Relaxed surfaces of Bi2O3 (Pa-3)

Miller indices refer to the conventional cell with roughly a = 11.3 Å. A slab's termination, or an adsorbate's site, needn't be the most stable one. Unless it was free, the lattice is the bulk crystal's, which may come from another functional.

A (111) slab (64 Bi and 96 O atoms), relaxed in r2SCAN:
160
Lattice="16.0342 0 0 8.0171 13.886 0 0 0 30.5664" pbc="T T F"
Bi 0 0 7.588
O 1.612 0.755 8.608
O 14.574 1.018 8.608
O 7.865 12.113 8.608
O 12.271 6.618 9.93
O 15.391 6.621 9.866
O 20.202 7.318 9.93
O 18.639 10.019 9.866
O 14.072 11.132 9.866
O 15.63 13.836 9.93
Bi 13.835 7.952 10.218
Bi 18.264 8.005 10.218
Bi 16.004 11.815 10.218
O 13.867 3.837 10.324
O 21.812 10.091 10.324
O 12.423 13.844 10.324
Bi 9.767 1.218 10.436
Bi 15.815 4.636 10.408
Bi 4.188 4.818 10.436
Bi 10.096 7.85 10.436
Bi 20.145 11.378 10.408
Bi 12.142 11.757 10.408
Bi 2.061 0.997 10.631
Bi 6.05 1.31 10.616
Bi 14.141 1.287 10.631
Bi 11.875 4.584 10.616
Bi 6.127 7.992 10.616
Bi 7.849 11.603 10.631
O 16.092 1.93 11.178
O 9.659 12.871 11.178
O 22.351 12.971 11.178
O 18.44 5.453 11.352
O 11.537 9.076 11.352
O 18.126 13.243 11.352
O 8.324 2.107 11.583
O 11.31 2.192 11.579
O 4.261 2.996 11.579
O 5.679 5.624 11.583
O 10.048 6.155 11.583
O 8.481 8.698 11.579
O 13.972 7.765 12.33
O 18.358 8.218 12.33
O 15.772 11.789 12.33
O 15.676 5.105 12.457
O 19.809 11.023 12.457
O 12.617 11.644 12.457
O 6.033 0.775 12.632
O 12.347 4.837 12.632
O 5.672 8.274 12.632
O 1.68 0.897 13.352
O 14.417 1.006 13.352
Bi 17.98 5.801 13.39
Bi 12.068 9.3 13.39
O 7.954 11.983 13.352
Bi 18.054 12.671 13.39
Bi 11.908 2.23 13.633
Bi 3.995 2.459 13.633
Bi 14.006 6.042 13.576
Bi 19.833 9.108 13.576
Bi 8.149 9.197 13.633
Bi 16.034 9.257 13.607
Bi 14.264 12.621 13.576
Bi 7.939 2.119 13.748
Bi 16.176 2.26 13.659
Bi 10.229 5.816 13.748
Bi 5.883 5.951 13.748
Bi 9.904 12.633 13.659
Bi 22.023 12.879 13.659
O 11.636 0.123 13.927
O 2.306 3.748 13.927
O 10.11 10.015 13.927
O 8.389 0.09 14.13
O 3.901 6.576 14.13
O 11.762 7.22 14.13
O 9.962 2.691 14.357
O 5.367 3.913 14.357
O 8.722 7.282 14.357
O 15.722 7.463 14.714
O 17.744 9.884 14.714
O 14.636 10.425 14.714
O 16.346 1.794 15.853
O 9.415 12.718 15.853
O 22.341 13.259 15.853
O 7.312 1.975 16.209
O 10.668 5.345 16.209
O 6.072 6.566 16.209
O 4.272 2.038 16.436
O 12.133 2.681 16.436
O 7.646 9.167 16.436
O 13.729 5.51 16.639
O 20.433 9.134 16.639
O 13.941 13.128 16.639
Bi 10.152 3.307 16.818
Bi 5.805 3.441 16.818
Bi 8.095 7.138 16.818
Bi 7.885 0.06 16.933
Bi 12.04 6.799 16.933
Bi 4.127 7.027 16.933
Bi 15.892 6.997 16.907
Bi 18.063 10.264 16.907
Bi 14.148 10.51 16.907
Bi 0 0 16.96
Bi 12.236 0.149 16.99
Bi 2.028 3.215 16.99
Bi 9.787 10.522 16.99
Bi 14.088 3.456 17.176
O 17.651 8.251 17.215
O 14.354 8.36 17.215
Bi 22.031 10.473 17.176
O 16.097 11.161 17.215
Bi 11.983 13.843 17.176
O 10.363 0.983 17.935
O 3.687 4.42 17.935
O 10.002 8.483 17.935
O 16.392 4.152 18.109
O 11.434 11.5 18.109
O 20.276 12.12 18.109
O 13.711 1.039 18.236
O 2.062 1.493 18.236
O 8.279 11.354 18.236
O 7.553 0.559 18.987
O 5.986 3.102 18.983
O 10.355 3.633 18.983
O 11.773 6.262 18.987
O 4.725 7.065 18.987
O 7.71 7.151 18.983
O 4.497 0.181 19.214
O 13.629 3.804 19.214
O 5.925 9.901 19.214
O 15.976 7.328 19.388
O 17.734 10.172 19.388
O 14.392 10.272 19.388
Bi 17.928 7.971 19.935
Bi 13.973 8.261 19.935
Bi 16.202 11.541 19.935
Bi 9.907 1.266 19.95
Bi 4.16 4.673 19.95
Bi 9.984 7.947 19.95
Bi 5.938 1.408 20.13
Bi 11.846 4.439 20.13
Bi 6.267 8.04 20.13
Bi 16.253 4.621 20.158
O 18.201 5.421 20.243
O 11.628 9.299 20.243
Bi 11.909 11.386 20.158
Bi 19.94 11.765 20.158
O 18.273 13.053 20.243
Bi 2.199 1.305 20.348
Bi 13.804 1.252 20.348
Bi 8.048 11.329 20.348
O 11.866 1.939 20.636
O 3.763 2.64 20.636
O 8.422 9.307 20.636
O 16.677 2.637 20.7
O 9.979 12.011 20.7
O 21.447 13.124 20.7
O 17.494 8.239 21.958
O 14.422 8.502 21.958
O 16.186 11.031 21.958
Bi 16.034 9.257 22.978

A (100) slab (32 Bi and 48 O atoms), relaxed in r2SCAN:
80
Lattice="11.3379 0 0 0 11.3379 0 0 0 27.2304" pbc="T T F"
O 4.517 4.242 7.381
O 1.152 9.911 7.381
Bi 3.039 2.981 8.067
Bi 2.63 8.65 8.067
Bi 5.859 5.617 8.153
Bi 11.148 11.286 8.153
O 1.301 0.96 9.289
O 2.12 4.345 9.325
O 4.367 6.629 9.289
O 3.549 10.014 9.325
O 6.602 4.269 9.524
O 10.405 9.938 9.524
O 4.1 2.069 9.621
O 1.569 7.738 9.621
O 9.845 1.327 9.989
O 7.162 6.996 9.989
Bi 2.755 0.145 10.622
Bi 2.914 5.814 10.622
Bi 11.233 2.694 10.675
Bi 5.774 8.363 10.675
Bi 5.613 2.927 10.949
Bi 8.385 5.473 10.893
Bi 0.056 8.596 10.949
Bi 8.622 11.142 10.893
O 4.246 4.35 11.695
O 1.423 10.019 11.695
O 0.9 1.534 12.115
O 9.858 3.567 12.09
O 4.769 7.203 12.115
O 7.149 9.236 12.09
O 7.058 4.712 12.306
O 9.948 10.381 12.306
O 7.805 1.146 12.405
O 9.202 6.815 12.405
O 4.505 1.525 12.83
O 1.164 7.194 12.83
Bi 0.197 0.071 13.492
Bi 5.472 5.74 13.492
Bi 2.938 2.735 13.63
Bi 8.607 2.735 13.601
Bi 2.731 8.404 13.63
Bi 8.4 8.404 13.601
Bi 5.866 0.071 13.738
Bi 11.141 5.74 13.738
O 10.174 1.525 14.401
O 6.833 7.194 14.401
O 2.136 1.146 14.825
O 3.533 6.815 14.825
O 1.389 4.712 14.924
O 4.279 10.381 14.924
O 6.569 1.534 15.116
O 4.189 3.567 15.141
O 10.438 7.203 15.116
O 1.48 9.236 15.141
O 9.915 4.35 15.535
O 7.092 10.019 15.535
Bi 11.282 2.927 16.281
Bi 2.716 5.473 16.337
Bi 5.725 8.596 16.281
Bi 2.953 11.142 16.337
Bi 8.424 0.145 16.608
Bi 5.564 2.694 16.555
Bi 8.583 5.814 16.608
Bi 0.105 8.363 16.555
O 4.176 1.327 17.242
O 1.493 6.996 17.242
O 9.769 2.069 17.61
O 7.238 7.738 17.61
O 0.933 4.269 17.707
O 4.736 9.938 17.707
O 6.97 0.96 17.941
O 7.789 4.345 17.905
O 10.036 6.629 17.941
O 9.218 10.014 17.905
Bi 0.19 5.617 19.078
Bi 5.479 11.286 19.078
Bi 8.708 2.981 19.163
Bi 8.299 8.65 19.163
O 10.186 4.242 19.849
O 6.821 9.911 19.849

A (210) slab (96 Bi and 144 O atoms), relaxed in r2SCAN:
240
Lattice="11.3379 0 0 0 25.3523 0 0 0 30.0093" pbc="T T F"
O 6.878 11.072 7.32
O 10.129 23.748 7.32
O 9.952 4.968 7.398
Bi 8.291 12.51 7.397
O 7.055 17.644 7.398
Bi 8.715 25.186 7.397
Bi 11.301 6.533 7.489
Bi 5.706 19.209 7.489
O 9.848 1.367 8.223
O 7.159 14.043 8.223
O 9.962 7.809 8.391
O 7.045 20.485 8.391
O 1.351 8.556 8.525
O 4.318 21.232 8.525
Bi 8.696 3.929 8.662
Bi 5.545 10.249 8.745
Bi 8.311 16.605 8.662
Bi 0.124 22.926 8.745
Bi 11.158 10.04 8.787
Bi 5.849 22.716 8.787
O 4.191 2.018 8.885
Bi 3.077 3.74 8.872
O 1.478 14.694 8.885
Bi 2.592 16.417 8.872
O 0.988 5.748 9.183
O 9.182 11.841 9.158
O 4.681 18.425 9.183
O 7.825 24.517 9.158
O 4.81 12.06 9.361
O 0.858 24.736 9.361
O 4.476 5.058 9.615
O 1.193 17.734 9.615
O 7.881 5.587 9.704
O 9.126 18.263 9.704
Bi 11.242 1.27 9.779
Bi 2.732 7.659 9.768
O 1.092 11.449 9.804
Bi 5.765 13.946 9.779
Bi 2.937 20.335 9.768
O 4.577 24.125 9.804
Bi 5.604 1.104 10.109
O 10.189 3.634 10.13
Bi 8.643 7.572 10.125
Bi 0.065 13.78 10.109
O 6.818 16.31 10.13
Bi 8.364 20.248 10.125
O 3.592 9.533 10.363
O 6.877 10.11 10.376
O 2.077 22.209 10.363
O 10.13 22.786 10.376
O 6.678 3.013 10.637
O 10.329 15.689 10.637
O 2.145 3.43 10.74
O 10.375 9.506 10.653
O 3.524 16.106 10.74
O 6.632 22.182 10.653
Bi 0.207 5.082 11.038
Bi 5.462 17.758 11.038
O 9.852 0.491 11.146
Bi 2.734 11.342 11.126
Bi 8.427 11.414 11.141
O 7.155 13.167 11.146
Bi 2.934 24.018 11.126
Bi 8.58 24.091 11.141
Bi 5.945 4.912 11.152
Bi 11.062 17.588 11.152
O 10.079 6.712 11.411
O 6.928 19.388 11.411
O 1.554 7.387 11.496
O 4.115 20.063 11.496
O 4.288 1.063 11.758
O 1.381 13.739 11.758
O 7.291 7.537 12.35
O 9.716 20.213 12.35
O 7.138 0.716 12.398
Bi 8.409 2.375 12.378
Bi 0.127 8.65 12.443
O 9.869 13.392 12.398
Bi 8.598 15.051 12.378
Bi 5.541 21.326 12.443
Bi 5.777 9.095 12.496
Bi 11.23 21.771 12.496
Bi 3.024 2.69 12.634
O 1.616 10.239 12.608
Bi 2.645 15.366 12.634
O 4.053 22.915 12.608
O 4.417 4.246 12.704
O 1.252 16.922 12.704
O 7.226 3.929 13.338
O 7.182 10.409 13.339
O 9.781 16.605 13.338
O 9.824 23.085 13.339
O 4.334 11.056 13.54
O 1.335 23.732 13.54
Bi 5.532 0.12 13.8
O 1.618 4.515 13.758
Bi 2.814 6.281 13.79
Bi 8.459 6.458 13.764
Bi 0.137 12.796 13.8
O 4.051 17.191 13.758
Bi 2.855 18.957 13.79
Bi 8.548 19.134 13.764
Bi 5.841 12.647 13.878
Bi 11.165 25.323 13.878
O 9.278 1.654 14.279
O 4.772 8.3 14.291
O 7.729 14.33 14.279
O 0.897 20.976 14.291
O 4.787 1.974 14.416
O 1.17 7.517 14.427
O 0.882 14.651 14.416
O 4.499 20.193 14.427
O 9.258 8.226 14.664
O 7.749 20.902 14.664
Bi 2.936 10.132 14.778
Bi 2.733 22.808 14.778
O 1.189 1.367 14.851
Bi 5.795 3.914 14.854
O 4.48 14.043 14.851
Bi 11.212 16.59 14.854
Bi 0.126 3.692 15.155
O 6.858 6.239 15.158
Bi 8.402 10.15 15.231
Bi 5.543 16.368 15.155
O 10.149 18.915 15.158
Bi 8.605 22.826 15.231
O 2.08 12.056 15.345
O 3.589 24.732 15.345
O 6.838 0.089 15.582
O 10.456 5.631 15.593
O 10.168 12.765 15.582
O 6.551 18.307 15.593
O 3.609 5.951 15.731
O 6.565 11.982 15.718
O 2.06 18.628 15.731
O 10.441 24.658 15.718
Bi 5.497 7.635 16.131
Bi 0.172 20.311 16.131
Bi 2.79 1.148 16.245
Bi 8.483 1.324 16.22
Bi 11.201 7.486 16.209
Bi 2.879 13.824 16.245
Bi 8.524 14.001 16.22
Bi 5.806 20.162 16.209
O 7.287 3.091 16.251
O 9.72 15.767 16.251
O 7.003 9.226 16.469
O 10.003 21.902 16.469
O 1.557 3.677 16.672
O 4.155 9.873 16.67
O 4.112 16.353 16.672
O 1.513 22.549 16.67
O 10.086 3.36 17.305
O 6.921 16.036 17.305
Bi 8.693 4.915 17.375
O 9.722 10.043 17.401
Bi 8.314 17.591 17.375
O 7.285 22.719 17.401
Bi 5.561 11.187 17.514
Bi 0.108 23.863 17.514
Bi 2.74 5.23 17.631
O 1.469 6.89 17.612
Bi 11.21 11.632 17.566
Bi 2.929 17.907 17.631
O 4.2 19.566 17.612
Bi 5.796 24.308 17.566
O 1.622 0.068 17.659
O 4.047 12.745 17.659
O 9.957 6.543 18.252
O 7.05 19.219 18.252
O 7.223 0.218 18.514
O 9.784 12.894 18.514
O 4.41 0.894 18.598
O 1.259 13.57 18.598
Bi 0.276 2.694 18.857
O 4.183 7.115 18.863
Bi 2.911 8.867 18.868
Bi 8.603 8.94 18.883
Bi 5.393 15.37 18.857
O 1.486 19.791 18.863
Bi 2.758 21.543 18.868
Bi 8.403 21.616 18.883
Bi 5.876 2.523 18.971
Bi 11.131 15.199 18.971
O 7.814 4.175 19.27
O 9.193 16.851 19.27
O 1.009 4.593 19.372
O 0.963 10.776 19.357
O 4.66 17.269 19.372
O 4.706 23.452 19.357
O 4.461 10.172 19.633
O 7.746 10.749 19.646
O 1.208 22.848 19.633
O 9.261 23.425 19.646
Bi 2.974 0.034 19.884
O 4.52 3.972 19.88
Bi 11.273 6.501 19.9
Bi 2.695 12.71 19.884
O 1.149 16.648 19.88
Bi 5.734 19.178 19.9
Bi 5.573 6.336 20.23
O 10.246 8.833 20.205
Bi 8.606 12.623 20.242
Bi 0.096 19.012 20.23
O 6.761 21.509 20.205
Bi 8.401 25.299 20.242
O 2.212 2.019 20.305
O 3.457 14.695 20.305
O 10.145 2.548 20.394
O 6.862 15.224 20.394
O 6.527 8.222 20.648
O 10.479 20.898 20.648
O 6.657 1.857 20.826
O 10.35 14.533 20.826
O 2.156 8.441 20.852
O 3.513 21.117 20.852
Bi 8.746 3.865 21.137
O 9.86 5.588 21.124
Bi 8.261 16.541 21.137
O 7.147 18.264 21.124
Bi 0.18 10.242 21.222
Bi 5.489 22.918 21.222
Bi 3.027 3.677 21.347
Bi 5.792 10.032 21.264
Bi 2.642 16.353 21.347
Bi 11.214 22.708 21.264
O 9.987 11.726 21.485
O 7.02 24.402 21.485
O 1.376 12.473 21.619
O 4.293 25.149 21.619
O 4.179 6.238 21.786
O 1.49 18.914 21.786
Bi 5.632 1.073 22.521
Bi 0.037 13.749 22.521
O 4.283 2.638 22.611
Bi 3.047 7.771 22.612
O 1.386 15.314 22.611
Bi 2.622 20.448 22.612
O 4.46 9.21 22.69
O 1.209 21.886 22.69

A (310) slab (96 Bi and 144 O atoms), relaxed in r2SCAN:
240
Lattice="11.3379 0 0 0 35.8535 0 0 0 29.4395" pbc="T T F"
O 9.95 35.399 7.379
Bi 11.32 1.069 7.658
O 6.916 5.602 8.128
Bi 8.307 7.038 8.394
O 4.277 32.242 8.468
Bi 8.702 34.222 8.522
Bi 3.026 33.872 8.637
O 9.981 2.219 8.72
O 1.364 2.93 8.961
O 1.006 0.048 9.218
O 7.038 12.127 9.162
Bi 11.178 4.37 9.412
Bi 5.579 4.579 9.416
O 7.177 8.425 9.444
Bi 5.688 13.661 9.479
O 4.396 35.145 9.528
Bi 5.648 31.216 9.628
O 7.786 35.726 9.647
O 9.21 6.145 10.047
O 10.051 18.132 9.967
O 10.071 33.782 10.013
Bi 2.744 1.857 10.062
O 1.46 9.026 10.115
Bi 8.309 10.918 10.246
Bi 8.659 19.568 10.22
O 6.666 32.99 10.225
O 4.831 6.285 10.265
Bi 8.641 1.757 10.391
Bi 2.616 10.7 10.384
O 2.115 33.376 10.453
O 1.121 5.619 10.598
O 7.019 14.793 10.563
O 4.277 15.485 10.814
O 3.632 3.625 10.923
O 6.907 4.23 11.022
Bi 5.768 8.099 10.958
O 4.66 12.635 11.039
O 9.944 24.712 10.98
Bi 5.863 34.804 11.011
Bi 0.201 34.973 10.964
O 10.37 3.6 11.189
Bi 0.086 7.925 11.224
Bi 5.793 16.932 11.245
O 4.302 30.955 11.167
O 1.229 11.895 11.335
Bi 0.053 17.116 11.259
O 9.789 20.966 11.253
Bi 11.294 26.246 11.311
O 9.104 12.396 11.536
O 10.071 0.732 11.553
O 1.577 1.381 11.744
O 6.82 10.384 11.652
O 7.027 30.57 11.792
Bi 2.753 5.326 11.902
Bi 8.464 5.439 11.938
Bi 2.888 14.401 11.895
O 7.762 18.685 11.885
O 4.162 21.586 11.915
O 10.359 9.725 12.05
Bi 8.667 23.496 12.047
Bi 8.397 32.103 11.986
O 0.805 18.831 12.089
O 7.14 7.134 12.23
O 3.564 10.08 12.169
Bi 3.007 23.259 12.186
Bi 2.964 32.359 12.197
Bi 8.34 14.278 12.252
O 4.496 18.19 12.409
O 9.954 27.375 12.39
O 7.223 1.347 12.534
O 4.394 33.889 12.466
O 1.36 28.044 12.662
Bi 0.129 2.497 12.829
O 1.444 7.662 12.812
Bi 5.44 11.661 12.75
O 1.997 16.165 12.758
Bi 11.2 20.65 12.768
Bi 11.107 11.521 12.858
O 10.08 16.78 12.88
O 0.973 25.203 12.87
Bi 5.767 2.921 12.963
O 6.572 16.17 13.035
Bi 5.538 20.485 13.023
Bi 5.502 29.709 13.04
O 7.244 33.523 13.023
O 4.398 24.45 13.132
Bi 11.174 29.492 13.107
O 1.621 4.053 13.209
O 7.863 24.972 13.331
O 9.931 7.206 13.41
O 6.868 13.268 13.367
O 10.146 22.942 13.452
O 4.028 13.879 13.603
O 1.562 34.019 13.595
Bi 8.659 8.841 13.673
Bi 2.874 17.875 13.722
Bi 2.733 26.939 13.741
Bi 8.44 0.107 13.778
Bi 8.51 17.993 13.776
O 6.61 22.287 13.849
O 9.267 31.25 13.769
Bi 2.765 35.765 13.837
O 4.738 31.422 13.946
O 7.265 4.071 13.989
Bi 2.638 9.073 13.965
O 9.831 19.691 14.049
O 2.06 22.637 13.972
Bi 8.623 26.842 14.071
O 1.368 10.71 14.233
O 4.417 4.666 14.263
O 1.184 30.759 14.266
O 9.687 13.884 14.429
Bi 5.773 33.312 14.546
O 4.764 1.779 14.56
Bi 5.508 15.043 14.633
O 4.185 20.226 14.614
Bi 0.185 24.209 14.567
O 3.604 28.692 14.645
O 1.16 1.054 14.691
Bi 5.857 24.08 14.657
O 6.829 29.422 14.749
O 9.273 1.783 14.795
Bi 0.189 6.395 14.783
O 9.854 10.25 14.825
Bi 11.177 15.433 14.807
Bi 5.854 6.267 14.872
O 10.433 28.696 14.88
Bi 0.104 33.017 14.893
O 4.018 16.592 15.01
O 7.037 19.766 15.207
O 10.086 25.81 15.177
O 6.853 35.57 15.173
Bi 2.954 3.633 15.368
O 4.162 10.784 15.391
O 7.728 7.839 15.468
Bi 8.306 21.403 15.474
O 1.596 26.404 15.451
O 10.407 34.907 15.494
O 0.941 8.189 15.59
Bi 8.434 30.564 15.602
Bi 8.402 3.536 15.698
Bi 2.841 12.482 15.664
Bi 8.543 12.601 15.717
Bi 2.771 30.368 15.662
O 3.598 35.079 15.671
O 9.696 16.597 15.837
Bi 2.99 21.635 15.767
O 7.231 32.31 15.845
O 4.478 7.533 15.987
O 4.262 23.27 16.03
O 2.194 5.503 16.109
O 1.199 17.208 16.073
O 7.29 26.423 16.23
Bi 5.505 0.983 16.333
O 10.067 6.026 16.308
Bi 11.171 0.767 16.4
Bi 11.207 9.99 16.416
O 0.903 14.306 16.405
O 1.575 32.806 16.416
Bi 0.098 27.554 16.477
O 6.642 5.273 16.569
O 4.411 13.695 16.559
Bi 5.438 18.954 16.581
O 7.113 22.814 16.628
Bi 5.798 27.978 16.61
Bi 5.531 9.826 16.672
O 7.666 14.31 16.681
Bi 11.109 18.814 16.689
O 7.029 2.432 16.778
O 1.554 29.129 16.906
O 4.285 3.101 17.05
O 10.165 12.286 17.031
O 10.063 32.44 16.973
Bi 2.671 16.198 17.188
O 1.471 23.342 17.209
Bi 8.633 33.969 17.242
Bi 8.676 7.217 17.254
O 9.233 20.396 17.271
Bi 2.998 6.98 17.393
O 6.474 11.645 17.351
O 4.69 20.75 17.39
O 9.831 8.89 17.525
Bi 8.557 16.075 17.544
Bi 2.795 25.036 17.501
Bi 8.422 25.15 17.538
Bi 2.728 34.226 17.453
O 2.093 11.79 17.555
O 1.358 35.759 17.648
O 7.246 29.094 17.696
O 1.151 20.092 17.788
O 3.435 18.08 17.904
O 4.402 29.744 17.887
Bi 5.625 4.229 18.128
O 6.898 18.58 18.104
O 4.12 9.509 18.187
Bi 5.722 13.359 18.181
Bi 0.124 13.543 18.194
Bi 5.755 22.55 18.216
O 4.701 26.876 18.251
O 9.971 35.374 18.273
O 10.329 17.84 18.4
O 1.238 26.245 18.417
Bi 0.194 31.525 18.428
O 4.276 5.764 18.459
Bi 0.099 22.376 18.481
O 9.301 26.85 18.516
Bi 5.87 31.356 18.476
O 9.946 14.99 18.626
O 6.79 24.857 18.841
O 1.35 15.683 18.876
Bi 2.972 28.718 19.048
O 7.784 32.953 18.987
Bi 8.285 19.775 19.055
Bi 2.99 10.907 19.219
Bi 2.64 19.557 19.193
O 10.5 24.191 19.175
O 0.997 33.339 19.215
O 7.129 21.449 19.324
O 3.542 24.33 19.392
Bi 8.413 28.618 19.378
O 4.403 32.547 19.426
O 4.382 12.343 19.473
O 2.117 30.603 19.793
Bi 11.317 35.113 19.811
O 10.065 31.184 19.912
Bi 0.019 16.815 19.96
O 1.509 22.051 19.996
Bi 11.248 25.896 20.023
Bi 5.509 26.105 20.028
O 6.675 30.428 20.222
O 1.369 18.348 20.277
O 7.033 27.546 20.479
O 4.312 28.257 20.72
Bi 8.695 32.457 20.802
Bi 3.033 32.107 20.917
Bi 2.638 23.438 21.046
O 9.946 34.087 20.972
O 1.247 24.873 21.311
Bi 5.651 29.407 21.781
O 4.281 30.93 22.061

A (311) slab (96 Bi and 144 O atoms), relaxed in r2SCAN:
240
Lattice="16.0342 0 0 8.0171 26.5897 0 0 0 29.6183" pbc="T T F"
Bi 8.033 23.917 7.558
O 7.926 21.868 7.667
O 5.926 6.801 8.306
O 14.09 20.5 8.34
O 9.645 24.139 8.816
Bi 7.859 7.244 8.881
Bi 12.207 7.371 8.866
O 22.625 24.37 8.937
O 12.236 5.306 9.012
Bi 4.005 7.18 8.958
Bi 16.003 20.798 9.03
Bi 12.171 20.682 9.093
Bi 7.857 20.51 9.239
O 4.332 9.239 9.3
O 7.521 9.234 9.358
O 12.185 9.906 9.707
O 15.603 22.71 9.695
O 10.453 7.525 10.046
O 12.348 22.567 9.985
O 9.595 21.313 10.186
O 13.711 7.598 10.255
Bi 5.909 10.2 10.301
Bi 10.245 10.259 10.345
O 22.392 21.471 10.282
Bi 18.174 10.11 10.392
Bi 12.114 3.867 10.486
O 18.11 8.07 10.57
Bi 14.125 10.114 10.575
O 17.994 21.54 10.703
Bi 10.045 23.352 10.693
Bi 15.912 16.834 10.754
O 15.713 19.726 10.839
Bi 17.736 23.603 10.791
Bi 22.108 23.599 10.806
O 4.401 6.453 10.857
O 7.706 6.63 10.873
O 15.722 14.798 10.897
O 12.52 19.665 10.864
Bi 14.044 23.54 10.965
O 10.532 12.195 11.075
O 13.758 12.072 11.374
O 10.527 4.683 11.544
O 6.145 13.214 11.514
O 8.024 23.852 11.629
O 3.658 10.639 11.75
O 7.865 19.555 11.694
O 13.53 4.66 11.799
O 16.588 10.337 11.782
O 21.867 26.012 11.782
Bi 10.056 6.715 11.966
O 6.048 8.991 12.032
O 17.516 17.071 12.036
Bi 12.095 13.12 12.146
Bi 2.297 6.711 12.227
Bi 8.07 13.629 12.239
O 14.49 17.37 12.22
Bi 17.927 20.036 12.169
O 16.259 23.782 12.213
Bi 15.801 0.013 12.258
Bi 14.002 6.763 12.253
Bi 6.054 6.862 12.254
O 10.391 9.395 12.284
Bi 15.835 13.289 12.329
Bi 4.204 13.43 12.257
Bi 14.109 19.747 12.253
Bi 9.797 19.893 12.335
O 19.264 23.917 12.27
Bi 21.938 20.129 12.377
Bi 4.228 0.127 12.516
O 13.778 9.345 12.495
O 13.979 22.091 12.463
Bi 19.897 26.466 12.517
O 12.211 24.572 12.571
O 15.426 2.017 12.744
O 12.275 2.048 12.771
O 12.033 7.113 12.944
O 9.666 21.877 13.032
O 7.656 15.501 13.081
O 22.317 22.041 13.09
O 20.427 15.322 13.15
O 4.196 2.473 13.277
O 3.764 7.684 13.348
O 19.542 20.921 13.306
O 17.658 14.145 13.355
O 2.385 0.268 13.542
O 16.809 7.684 13.452
O 14.302 14.208 13.454
O 16.414 20.717 13.466
Bi 2.222 2.969 13.74
Bi 13.895 3.06 13.711
Bi 11.928 9.556 13.742
Bi 4.127 9.878 13.683
O 11.861 11.776 13.745
Bi 16.237 9.717 13.787
O 5.768 0.177 13.92
Bi 10.115 2.754 13.885
Bi 8.128 9.605 13.876
O 10.096 14.227 13.944
Bi 18.032 16.141 13.913
Bi 8.075 22.943 13.944
O 7.83 7.505 13.977
O 4.67 12.347 14.011
O 7.752 12.447 13.978
O 10.18 0.702 14.124
Bi 9.72 16.358 14.119
Bi 15.884 22.689 14.087
Bi 19.841 22.892 14.065
Bi 11.96 23.084 14.077
Bi 6.18 2.87 14.172
O 2.665 4.996 14.24
Bi 5.946 16.3 14.224
Bi 14.109 16.28 14.168
O 9.389 18.996 14.262
O 20.514 25.628 14.348
O 23.676 25.979 14.275
O 18.199 10.291 14.441
O 6.235 19.401 14.41
O 5.777 4.877 14.704
O 14.186 6.043 14.717
O 16.066 16.681 14.763
O 16.003 12.326 14.855
O 17.883 22.964 14.901
O 10.257 24.13 14.914
O 9.799 9.606 15.208
O 13.87 18.716 15.177
O 8.392 3.028 15.343
O 11.554 3.379 15.27
O 6.645 10.011 15.357
Bi 10.088 12.707 15.395
O 13.369 24.011 15.378
Bi 9.854 26.137 15.446
O 13.871 1.715 15.495
Bi 4.075 5.923 15.541
Bi 16.184 6.318 15.531
Bi 6.315 12.649 15.499
Bi 17.959 12.727 15.45
Bi 12.227 6.115 15.554
O 8.282 16.56 15.641
O 11.365 16.66 15.607
O 8.204 21.502 15.641
O 2.249 2.24 15.699
Bi 7.959 6.064 15.674
Bi 14.036 12.866 15.705
O 5.938 14.78 15.674
Bi 7.906 19.402 15.743
Bi 21.953 26.253 15.734
Bi 15.832 19.29 15.831
O 20.207 17.231 15.873
Bi 11.907 19.129 15.935
Bi 20.141 19.451 15.877
Bi 18.173 25.947 15.908
Bi 13.812 26.038 15.879
O 5.632 2.149 16.077
O 15.655 8.29 16.152
O 17.766 14.799 16.165
O 15.26 21.323 16.166
O 12.526 8.086 16.312
O 14.411 14.862 16.263
O 12.27 21.323 16.27
O 11.838 26.534 16.341
O 9.751 6.966 16.528
O 8.378 13.506 16.538
O 11.642 13.685 16.468
O 6.368 7.13 16.587
O 20.035 21.894 16.674
O 11.776 0.369 16.847
O 8.625 0.4 16.874
O 3.823 4.435 17.048
Bi 3.789 2.29 17.103
Bi 12.172 2.541 17.101
O 18.29 19.662 17.123
O 18.089 6.916 17.155
Bi 10.13 8.878 17.242
O 12.805 5.09 17.348
Bi 6.237 9.114 17.283
Bi 16.234 15.718 17.29
O 21.677 19.612 17.334
Bi 8.25 2.404 17.36
O 15.809 5.225 17.405
Bi 14.142 8.971 17.449
Bi 17.959 9.26 17.366
O 17.578 11.637 17.398
Bi 7.964 15.378 17.379
Bi 11.83 15.577 17.362
Bi 9.98 22.145 17.364
Bi 18.067 22.244 17.365
Bi 13.738 22.296 17.392
Bi 19.974 15.887 17.472
O 14.552 11.936 17.582
O 9.986 20.016 17.586
Bi 22.013 22.292 17.652
O 10.201 2.995 17.836
O 15.48 18.67 17.837
O 18.538 24.347 17.819
O 8.169 9.452 17.924
O 12.376 18.368 17.869
O 8.01 5.155 17.989
O 9.889 15.793 18.104
O 21.541 24.324 18.074
O 18.311 16.935 18.244
O 5.502 16.812 18.543
Bi 1.99 5.467 18.653
O 16.347 14.209 18.721
O 8.328 22.377 18.745
Bi 9.961 5.408 18.812
Bi 14.333 5.404 18.827
O 3.514 9.342 18.755
O 16.355 9.28 18.779
O 11.633 22.554 18.761
Bi 5.989 5.655 18.925
O 14.074 7.467 18.915
Bi 16.156 12.173 18.864
Bi 17.943 18.893 19.043
O 13.959 20.937 19.049
Bi 19.955 25.14 19.132
Bi 13.895 18.897 19.226
O 9.677 7.536 19.336
Bi 5.789 18.748 19.274
Bi 10.126 18.807 19.318
O 6.439 7.694 19.433
O 18.357 21.409 19.363
O 3.686 6.44 19.633
O 21.615 21.482 19.572
O 16.466 6.297 19.924
O 19.883 19.101 19.911
O 8.513 19.772 20.26
O 11.702 19.768 20.318
Bi 8.177 8.497 20.379
Bi 3.863 8.325 20.525
Bi 16.066 8.209 20.589
O 19.833 23.701 20.606
O 9.443 4.637 20.681
Bi 8.176 21.763 20.737
Bi 12.03 21.827 20.661
O 6.389 4.868 20.802
Bi 19.861 21.636 20.752
O 17.978 8.507 21.278
O 10.108 22.206 21.313
O 8.109 7.139 21.952
Bi 8.001 5.09 22.061
